Relaxed structures: P2/c ZnWO4(110) on P43212 ZnP2(001)

2 cells of ZnWO4(110) on 3 of ZnP2(001), with [001] along [100]; the film is strained by +2.9% and +2.4% in the plane and −3.0% along its normal. The learned potential PET-MAD placed the film on the substrate, for up to three pairs of terminations. DFT then relaxed up to 6 Å on each side of the interface, with the rest of the substrate held and the rest of the film rigid, and the same atoms of each slab alone.

The interface (80 O, 48 P, 20 W and 44 Zn atoms), relaxed in r2SCAN+rVV10:
192
Lattice="5.0366 0 0 0 15.1099 0 0 0 50.4" pbc="T T F"
P 3.63 1.012 7.27
P 3.63 6.048 7.27
P 3.63 11.085 7.27
Zn 2.032 4.403 7.677
Zn 2.032 9.44 7.677
Zn 2.032 14.476 7.677
P 2.632 2.392 8.619
P 2.632 7.429 8.619
P 2.632 12.465 8.619
P 0.034 0.035 8.665
P 0.034 5.072 8.665
P 0.034 10.109 8.665
P 0.971 1.59 9.862
P 0.971 6.626 9.862
P 0.971 11.663 9.862
Zn 4.339 3.268 10.009
Zn 4.339 8.305 10.009
Zn 4.339 13.342 10.009
Zn 1.743 0.682 11.862
Zn 1.743 5.718 11.862
Zn 1.743 10.755 11.862
P 3.431 4.037 12.016
P 3.431 9.074 12.016
P 3.431 14.111 12.016
P 2.56 2.422 13.244
P 4.995 4.94 13.21
P 2.56 7.459 13.244
P 4.995 9.977 13.21
P 2.56 12.495 13.244
P 4.995 15.014 13.21
P 4.124 1.519 14.438
P 4.124 6.556 14.438
P 4.124 11.592 14.438
Zn 0.775 3.2 14.592
Zn 0.775 8.237 14.592
Zn 0.775 13.273 14.592
Zn 3.2 0.775 16.453
Zn 3.2 5.812 16.453
Zn 3.2 10.848 16.453
P 1.519 4.124 16.607
P 1.519 9.161 16.607
P 1.519 14.197 16.607
P 2.422 2.56 17.801
P 4.94 4.995 17.836
P 2.422 7.597 17.801
P 4.94 10.032 17.836
P 2.422 12.633 17.801
P 4.94 15.068 17.836
P 4.049 3.423 19.035
P 4.063 8.445 19.015
P 4.036 13.517 19.051
Zn 0.695 1.722 19.217
Zn 0.704 6.767 19.191
Zn 0.657 11.812 19.161
Zn 3.311 9.353 21.005
Zn 3.332 4.361 21.05
P 1.563 10.944 21.113
Zn 3.305 14.444 21.092
P 1.647 6.057 21.211
P 1.563 0.959 21.281
P 2.386 12.612 22.252
P 2.483 2.616 22.425
P 0.101 5.122 22.399
P 2.546 7.688 22.409
P 0.09 10.024 22.43
P 0.048 0.028 22.576
Zn 4.128 11.798 23.567
P 0.875 13.325 23.588
Zn 4.391 2.046 23.675
P 1.066 3.634 23.701
Zn 4.327 6.887 23.724
P 1.086 8.549 23.786
O 2.948 6.04 24.871
O 3.004 11.506 25.251
O 3.257 3.154 25.63
O 2.285 14.748 25.611
Zn 2.387 9.501 25.695
W 2.463 4.753 25.976
W 2.198 13.001 26.031
Zn 2.688 1.389 26.16
O 0.744 4.732 26.442
O 4.045 8.491 26.379
O 0.625 12.413 26.535
O 4.535 0.801 26.551
O 3.181 5.408 27.508
O 1.404 9.474 27.464
O 3.163 13.071 27.555
O 1.576 1.875 27.684
W 4.867 8.472 27.962
Zn 4.936 4.7 28.225
O 0.622 6.888 28.18
W 5.022 0.814 28.257
O 3.935 10.357 28.339
Zn 4.857 12.137 28.291
O 4.022 2.824 28.419
O 0.778 14.347 28.425
O 3.303 8.107 29.044
O 3.412 0.521 29.153
O 1.666 4.166 29.234
O 1.631 11.607 29.201
Zn 2.427 6.293 29.307
W 2.438 2.57 29.362
W 2.37 10 29.385
Zn 2.49 13.816 29.401
O 0.796 9.051 29.854
O 0.86 1.55 29.959
O 4.226 5.331 30.061
O 4.2 12.845 30.072
O 3.153 2.569 31.011
O 3.153 10.124 31.011
O 1.51 6.333 31.144
O 1.51 13.888 31.144
Zn 4.894 1.63 31.676
W 4.944 5.324 31.719
Zn 4.894 9.185 31.676
W 4.944 12.879 31.719
O 0.68 3.738 31.863
O 3.97 7.348 31.883
O 0.68 11.293 31.863
O 3.97 14.903 31.883
O 1.625 1.092 32.696
O 3.371 5.045 32.679
O 1.625 8.647 32.696
O 3.371 12.599 32.679
W 2.4 7.063 32.846
W 2.4 14.618 32.846
Zn 2.449 3.204 32.889
Zn 2.449 10.759 32.889
O 0.793 6.056 33.417
O 0.793 13.611 33.417
O 4.189 2.267 33.555
O 4.189 9.821 33.555
O 3.129 7.089 34.508
O 3.129 14.644 34.508
O 1.486 3.299 34.641
O 1.486 10.854 34.641
W 4.92 2.29 35.216
Zn 4.87 6.151 35.173
W 4.92 9.845 35.216
Zn 4.87 13.706 35.173
O 0.656 0.704 35.36
O 3.946 4.314 35.381
O 0.656 8.259 35.36
O 3.946 11.869 35.381
O 3.347 2.01 36.177
O 1.601 5.613 36.193
O 3.347 9.565 36.177
O 1.601 13.168 36.193
W 2.376 4.028 36.343
W 2.376 11.583 36.343
Zn 2.425 0.17 36.386
Zn 2.425 7.725 36.386
O 0.769 3.021 36.915
O 0.769 10.576 36.915
O 4.165 6.787 37.052
O 4.165 14.342 37.052
O 3.101 4.059 37.997
O 3.101 11.613 37.997
O 1.467 0.253 38.152
O 1.467 7.808 38.152
Zn 4.84 3.076 38.686
W 4.918 6.827 38.688
Zn 4.84 10.631 38.686
W 4.918 14.382 38.688
O 3.903 1.251 38.897
O 0.637 5.239 38.851
O 3.903 8.806 38.897
O 0.637 12.793 38.851
O 1.56 2.564 39.708
O 1.56 10.119 39.708
O 3.388 6.52 39.759
O 3.388 14.075 39.759
W 2.333 0.99 39.894
Zn 2.467 4.669 39.851
W 2.333 8.545 39.894
Zn 2.467 12.224 39.851
O 0.743 7.521 40.45
O 0.743 15.076 40.45
O 4.153 3.725 40.499
O 4.153 11.28 40.499
O 3.023 0.988 41.535
O 3.023 8.543 41.535
O 1.678 4.602 41.609
O 1.678 12.157 41.609
Zn 4.417 7.305 41.851
Zn 4.417 14.86 41.851
W 0.005 4.184 42.031
W 0.005 11.739 42.031
O 4.363 5.698 42.763
O 4.363 13.253 42.763
O 0.004 2.852 43.116
O 0.004 10.407 43.116

The strained slab of P2/c ZnWO4(110) alone (80 O, 20 W and 20 Zn atoms), relaxed in r2SCAN+rVV10:
120
Lattice="5.0366 0 0 0 15.1099 0 0 0 32" pbc="T T F"
O 2.517 5.808 6.779
O 2.981 11.497 7.371
O 2.197 14.521 7.366
O 2.92 3.06 7.515
Zn 2.628 1.261 8.007
W 2.387 4.699 8.071
W 2.243 12.931 8.181
Zn 3.038 9.875 8.39
O 0.665 4.553 8.493
O 4.383 0.631 8.64
O 4.293 8.429 8.563
O 0.62 12.361 8.575
O 3.227 5.414 9.568
O 1.589 1.684 9.722
O 1.561 9.396 9.667
O 3.158 13.133 9.695
W 5.025 8.321 10.187
W 5.02 0.745 10.278
Zn 4.91 4.549 10.263
O 0.768 6.751 10.33
O 3.939 10.386 10.351
Zn 4.918 12.198 10.386
O 4.042 2.695 10.468
O 0.749 14.25 10.503
O 3.451 8.056 11.192
O 3.442 0.461 11.291
O 1.697 4.015 11.271
O 1.669 11.592 11.329
Zn 2.522 6.142 11.38
W 2.46 2.42 11.456
W 2.425 10.001 11.471
Zn 2.502 13.833 11.53
O 0.888 1.444 12.046
O 0.841 9.028 11.966
O 4.269 5.237 12.148
O 4.221 12.77 12.175
O 3.189 2.495 13.104
O 3.189 10.049 13.104
O 1.546 6.259 13.237
O 1.546 13.814 13.237
Zn 4.93 1.556 13.77
W 4.98 5.25 13.812
Zn 4.93 9.111 13.77
W 4.98 12.805 13.812
O 0.716 3.664 13.956
O 4.006 7.274 13.977
O 0.716 11.219 13.956
O 4.006 14.829 13.977
O 1.661 1.018 14.789
O 3.407 4.97 14.773
O 1.661 8.573 14.789
O 3.407 12.525 14.773
W 2.436 6.988 14.939
W 2.436 14.543 14.939
Zn 2.485 3.13 14.983
Zn 2.485 10.685 14.983
O 0.829 5.981 15.511
O 0.829 13.536 15.511
O 4.224 2.192 15.648
O 4.224 9.747 15.648
O 3.165 7.015 16.601
O 3.165 14.57 16.601
O 1.522 3.225 16.735
O 1.522 10.78 16.735
W 4.956 2.216 17.309
Zn 4.906 6.077 17.267
W 4.956 9.771 17.309
Zn 4.906 13.632 17.267
O 0.692 0.629 17.454
O 3.982 4.239 17.474
O 0.692 8.184 17.454
O 3.982 11.794 17.474
O 3.383 1.936 18.27
O 1.637 5.538 18.287
O 3.383 9.491 18.27
O 1.637 13.093 18.287
W 2.412 3.954 18.437
W 2.412 11.509 18.437
Zn 2.461 0.096 18.48
Zn 2.461 7.651 18.48
O 0.805 2.947 19.008
O 0.805 10.502 19.008
O 4.2 6.713 19.145
O 4.2 14.268 19.145
O 3.137 3.984 20.09
O 3.137 11.539 20.09
O 1.503 0.178 20.245
O 1.503 7.733 20.245
Zn 4.876 3.002 20.779
W 4.954 6.753 20.781
Zn 4.876 10.557 20.779
W 4.954 14.308 20.781
O 0.673 5.164 20.945
O 0.673 12.719 20.945
O 3.939 1.177 20.99
O 3.939 8.732 20.99
O 1.596 2.49 21.801
O 1.596 10.045 21.801
Zn 2.503 4.595 21.945
O 3.424 6.446 21.852
Zn 2.503 12.15 21.945
O 3.424 14.001 21.852
W 2.369 0.916 21.988
W 2.369 8.47 21.988
O 0.779 7.447 22.543
O 0.779 15.002 22.543
O 4.189 3.651 22.592
O 4.189 11.206 22.592
O 3.059 0.913 23.629
O 3.059 8.468 23.629
O 1.714 4.528 23.702
O 1.714 12.083 23.702
Zn 4.453 7.231 23.945
Zn 4.453 14.786 23.945
W 0.042 4.11 24.124
W 0.042 11.664 24.124
O 4.399 5.624 24.856
O 4.399 13.178 24.856
O 0.04 2.778 25.209
O 0.04 10.333 25.209

The interface (80 O, 48 P, 20 W and 44 Zn atoms), relaxed in r2SCAN+rVV10:
192
Lattice="5.0366 0 0 0 15.1099 0 0 0 50.4" pbc="T T F"
P 3.63 1.012 6.806
P 3.63 6.048 6.806
P 3.63 11.085 6.806
Zn 2.032 4.403 7.213
Zn 2.032 9.44 7.213
Zn 2.032 14.476 7.213
P 0.034 0.035 8.201
P 2.632 2.392 8.155
P 0.034 5.072 8.201
P 2.632 7.429 8.155
P 0.034 10.109 8.201
P 2.632 12.465 8.155
P 0.971 1.59 9.399
P 0.971 6.626 9.399
P 0.971 11.663 9.399
Zn 4.339 3.268 9.545
Zn 4.339 8.305 9.545
Zn 4.339 13.342 9.545
Zn 1.743 0.682 11.398
Zn 1.743 5.718 11.398
Zn 1.743 10.755 11.398
P 3.431 4.037 11.552
P 3.431 9.074 11.552
P 3.431 14.111 11.552
P 4.995 4.94 12.746
P 4.995 9.977 12.746
P 4.995 15.014 12.746
P 2.56 2.422 12.781
P 2.56 7.459 12.781
P 2.56 12.495 12.781
P 4.124 1.519 13.975
P 4.124 6.556 13.975
P 4.124 11.592 13.975
Zn 0.775 3.2 14.129
Zn 0.775 8.237 14.129
Zn 0.775 13.273 14.129
Zn 3.2 0.775 15.99
Zn 3.2 5.812 15.99
Zn 3.2 10.848 15.99
P 1.519 4.124 16.144
P 1.519 9.161 16.144
P 1.519 14.197 16.144
P 2.422 2.56 17.338
P 2.422 7.597 17.338
P 2.422 12.633 17.338
P 4.94 4.995 17.372
P 4.94 10.032 17.372
P 4.94 15.068 17.372
P 4.038 3.429 18.565
P 4.026 8.481 18.606
P 4.061 13.481 18.552
Zn 0.675 1.75 18.696
Zn 0.678 6.794 18.726
Zn 0.706 11.777 18.765
Zn 3.294 14.41 20.53
Zn 3.29 4.384 20.557
P 1.621 0.983 20.661
P 1.619 6.068 20.746
Zn 3.311 9.368 20.708
P 1.571 11.018 20.825
P 0.081 0.031 21.85
P 2.415 2.638 21.905
P 0.074 5.086 21.888
P 2.455 12.723 21.932
P 2.438 7.644 22.09
P 0.044 10.139 22.134
Zn 4.42 2.019 22.829
P 1.027 3.604 23.248
Zn 4.352 6.867 23.201
Zn 4.361 12.143 23.195
P 1.067 13.747 23.237
P 1 8.571 23.442
O 3.777 5.712 24.866
O 3.571 12.622 25.001
O 1.581 4.411 26.076
O 1.324 11.56 26.128
W 3.096 5.35 26.412
W 2.824 12.596 26.566
O 4.018 3.445 26.714
O 2.324 6.99 26.762
O 3.821 10.58 26.837
O 2.049 14.203 26.789
Zn 2.871 8.909 26.868
Zn 3.097 1.865 27.228
O 1.227 2.099 27.462
O 4.708 5.61 27.547
O 1.058 9.287 27.583
O 4.468 12.85 27.615
W 0.619 3.78 27.805
W 0.405 10.987 27.776
Zn 0.581 7.302 27.941
Zn 0.467 14.498 27.966
O 1.999 11.909 28.43
O 3.881 0.616 28.463
O 2.151 4.605 28.463
O 3.817 8.221 28.549
O 4.866 3.479 29.416
O 4.816 10.907 29.492
O 1.535 7.192 29.646
O 1.532 14.738 29.614
Zn 3.125 11.887 30.091
W 3.134 0.612 30.195
Zn 3.177 4.4 30.161
W 3.123 8.217 30.221
O 2.371 2.216 30.276
O 2.329 9.795 30.337
O 4.109 13.755 30.329
O 4.112 6.203 30.357
O 4.702 0.944 31.156
O 1.411 4.896 31.173
O 4.702 8.499 31.156
O 1.411 12.451 31.173
W 0.637 6.48 31.323
W 0.637 14.035 31.323
Zn 0.587 2.784 31.366
Zn 0.587 10.339 31.366
O 2.243 7.487 31.894
O 2.243 15.042 31.894
O 3.884 3.722 32.032
O 3.884 11.277 32.032
O 4.944 6.454 32.985
O 4.944 14.009 32.985
O 1.55 2.689 33.118
O 1.55 10.244 33.118
W 3.152 3.698 33.693
Zn 3.203 7.392 33.65
W 3.152 11.253 33.693
Zn 3.203 14.947 33.65
O 2.38 5.284 33.837
O 2.38 12.839 33.837
O 4.126 1.674 33.858
O 4.126 9.229 33.858
O 1.435 0.375 34.67
O 4.726 3.978 34.654
O 1.435 7.93 34.67
O 4.726 11.533 34.654
W 0.661 1.96 34.82
W 0.661 9.515 34.82
Zn 0.611 5.818 34.864
Zn 0.611 13.373 34.864
O 2.267 2.967 35.392
O 2.267 10.522 35.392
O 3.908 6.756 35.529
O 3.908 14.311 35.529
O 4.968 1.933 36.482
O 4.968 9.488 36.482
O 1.574 5.723 36.615
O 1.574 13.278 36.615
Zn 3.227 2.872 37.148
Zn 3.227 10.427 37.148
W 3.176 6.733 37.19
W 3.176 14.287 37.19
O 2.404 0.764 37.334
O 2.404 8.319 37.334
O 4.15 4.709 37.355
O 4.15 12.264 37.355
O 4.743 7.016 38.147
O 4.743 14.571 38.147
O 1.463 3.44 38.194
O 1.463 10.995 38.194
W 0.681 5.022 38.298
W 0.681 12.577 38.298
Zn 0.677 1.298 38.423
Zn 0.677 8.853 38.423
O 2.286 6.016 38.876
O 2.286 13.571 38.876
O 4.028 2.252 39.045
O 4.028 9.807 39.045
O 1.798 1.178 40.047
O 4.971 5.037 39.978
O 1.798 8.733 40.047
O 4.971 12.592 39.978
Zn 3.248 6.098 40.594
Zn 3.248 13.653 40.594
W 3.336 2.062 40.73
W 3.336 9.617 40.73
O 4.29 0.202 40.932
O 4.29 7.757 40.932
O 2.721 3.764 40.996
O 2.721 11.319 40.996
Zn 0.893 4.159 41.443
Zn 0.893 11.714 41.443
O 4.99 2.449 41.699
O 1.599 6.285 41.725
O 4.99 10.004 41.699
O 1.599 13.84 41.725
W 0.875 0.425 42.04
W 0.875 7.98 42.04
O 2.393 1.418 42.397
O 2.393 8.973 42.397
O 0.191 0.229 43.576
O 0.191 7.784 43.576

The strained slab of P2/c ZnWO4(110) alone (80 O, 20 W and 20 Zn atoms), relaxed in r2SCAN+rVV10:
120
Lattice="5.0366 0 0 0 15.1099 0 0 0 32" pbc="T T F"
O 3.777 5.564 6.637
O 3.582 12.871 6.722
O 1.574 4.378 7.869
O 1.391 11.584 7.9
W 3.105 5.332 8.169
W 2.9 12.625 8.254
O 4.006 3.423 8.547
O 2.368 7.018 8.509
O 3.847 10.64 8.595
O 2.107 14.227 8.603
Zn 2.924 8.955 8.754
Zn 3.081 1.84 9.023
O 1.222 2.086 9.279
O 4.722 5.604 9.329
O 1.071 9.312 9.352
O 4.525 12.866 9.38
W 0.617 3.779 9.6
W 0.461 11.041 9.572
Zn 0.641 7.285 9.695
Zn 0.533 14.486 9.736
O 3.893 0.614 10.285
O 2.131 4.596 10.282
O 1.992 11.921 10.258
O 3.855 8.21 10.359
O 4.869 3.47 11.227
O 4.814 10.899 11.273
O 1.547 7.193 11.44
O 1.541 14.745 11.422
Zn 3.195 4.409 11.939
Zn 3.146 11.871 11.87
W 3.149 0.614 11.991
W 3.138 8.212 12.019
O 2.379 2.203 12.082
O 2.338 9.788 12.136
O 4.122 13.75 12.138
O 4.122 6.203 12.162
O 4.714 0.943 12.955
O 1.423 4.895 12.971
O 4.714 8.498 12.955
O 1.423 12.45 12.971
W 0.649 6.48 13.121
W 0.649 14.035 13.121
Zn 0.599 2.783 13.165
Zn 0.599 10.338 13.165
O 2.255 7.487 13.693
O 2.255 15.042 13.693
O 3.896 3.721 13.83
O 3.896 11.276 13.83
O 4.956 6.453 14.783
O 4.956 14.008 14.783
O 1.562 2.689 14.916
O 1.562 10.243 14.916
Zn 3.215 7.392 15.449
Zn 3.215 14.947 15.449
W 3.164 3.698 15.491
W 3.164 11.252 15.491
O 2.392 5.284 15.636
O 2.392 12.839 15.636
O 4.138 1.674 15.656
O 4.138 9.229 15.656
O 1.447 0.375 16.468
O 4.738 3.977 16.452
O 1.447 7.93 16.468
O 4.738 11.532 16.452
W 0.673 1.959 16.619
W 0.673 9.514 16.619
Zn 0.623 5.818 16.662
Zn 0.623 13.373 16.662
O 2.279 2.966 17.19
O 2.279 10.521 17.19
O 3.92 6.755 17.328
O 3.92 14.31 17.328
O 4.98 1.933 18.28
O 4.98 9.488 18.28
O 1.586 5.723 18.414
O 1.586 13.278 18.414
Zn 3.239 2.871 18.946
Zn 3.239 10.426 18.946
W 3.188 6.732 18.989
W 3.188 14.287 18.989
O 2.416 0.763 19.133
O 2.416 8.318 19.133
O 4.162 4.708 19.153
O 4.162 12.263 19.153
O 4.755 7.016 19.946
O 4.755 14.571 19.946
O 1.475 3.439 19.992
O 1.475 10.994 19.992
W 0.693 5.021 20.097
W 0.693 12.576 20.097
Zn 0.69 1.297 20.221
Zn 0.69 8.852 20.221
O 2.298 6.015 20.674
O 2.298 13.57 20.674
O 4.04 2.251 20.843
O 4.04 9.806 20.843
O 1.81 1.177 21.845
O 4.983 5.036 21.776
O 1.81 8.732 21.845
O 4.983 12.591 21.776
Zn 3.26 6.097 22.392
Zn 3.26 13.652 22.392
W 3.348 2.062 22.529
W 3.348 9.617 22.529
O 4.302 0.201 22.73
O 4.302 7.756 22.73
O 2.733 3.763 22.794
O 2.733 11.318 22.794
Zn 0.905 4.159 23.241
Zn 0.905 11.714 23.241
O 5.002 2.448 23.497
O 1.611 6.285 23.524
O 5.002 10.003 23.497
O 1.611 13.84 23.524
W 0.887 0.424 23.838
W 0.887 7.979 23.838
O 2.405 1.418 24.196
O 2.405 8.973 24.196
O 0.203 0.229 25.374
O 0.203 7.784 25.374
